Relaxed point defects in In3CdGeN5 (C2221)

Each is one defect in a periodic cell, named by the atoms that it adds and removes. Nearby atoms may have rearranged, and its site needn't be the most stable one. Unless it was free, the lattice is the bulk crystal's, which may come from another functional.

In in place of one Ge atom (Cd8Ge7In25N40, charge -1), relaxed in r2SCAN:
80
Lattice="0 9.9507 0 0 4.9754 -9.9311 -11.7894 2.4877 4.9656" pbc="T T T"
N -2.477 8.877 -8.827
N -2.33 13.693 -8.678
In -1.174 4.962 -7.412
Cd -3.608 7.487 -7.432
In -5.893 9.942 -7.438
In -1.224 9.949 -7.439
Cd -3.615 12.407 -7.43
In -5.93 14.944 -7.423
N -7.112 11.36 -6.371
N -7.165 6.399 -6.348
N -2.472 6.065 -6.078
N -4.687 8.886 -6.004
N -2.479 11.015 -6.044
N -4.689 13.849 -6.04
Ge -3.564 4.978 -4.992
In -10.597 7.461 -4.965
In -5.913 7.462 -4.966
In -1.279 7.461 -4.965
Cd -8.208 9.94 -4.991
In -10.523 12.437 -4.966
In -5.895 12.437 -4.965
In -1.277 12.437 -4.966
Ge -3.564 9.946 -4.938
Cd -8.206 14.935 -4.94
N -2.479 3.907 -3.887
N -4.687 6.039 -3.927
N -2.471 8.858 -3.853
N -4.689 11.025 -3.89
N -11.786 8.772 -3.716
N -11.748 13.685 -3.712
N -9.35 6.378 -3.583
N -7.166 8.524 -3.585
N -9.287 11.342 -3.587
N -7.112 13.514 -3.559
In -5.893 4.982 -2.494
In -1.224 4.974 -2.493
Cd -3.608 7.438 -2.5
Ge -8.247 7.453 -2.494
In -5.933 9.929 -2.508
In -10.494 9.952 -2.481
In -1.173 9.962 -2.52
Ge -8.213 12.436 -2.491
Cd -3.617 12.467 -2.501
In -10.515 14.916 -2.467
N -7.165 6.35 -1.435
N -9.296 8.554 -1.375
N -7.111 11.371 -1.421
N -9.297 13.511 -1.393
N -2.329 11.183 -1.254
N -11.743 6.168 -1.19
N -4.804 8.751 -1.184
N -11.783 11.138 -1.241
N -4.697 3.911 -1.066
N -2.478 6.046 -1.106
In -5.943 2.522 0.018
In -1.241 2.533 -0.013
Cd -8.221 4.975 0
Ge -3.57 4.973 0
In -5.94 7.426 -0.017
In -1.242 7.414 0.014
In -10.537 7.476 0.019
Cd -8.154 9.949 0.001
In -3.528 9.951 -0.001
In -10.539 12.423 -0.02
N -4.696 6.036 1.066
N -11.783 8.76 1.241
N -4.804 11.15 1.184
N -11.742 13.732 1.191
N -7.166 3.599 1.437
N -9.296 6.389 1.394
N -7.109 8.528 1.422
N -9.298 11.346 1.375
Ge -8.248 2.495 2.495
In -10.514 4.984 2.467
Ge -8.212 7.464 2.491
In -10.494 9.946 2.482
N -9.351 3.57 3.583
N -9.286 8.557 3.588
N -11.748 6.215 3.712
N -11.787 11.127 3.716
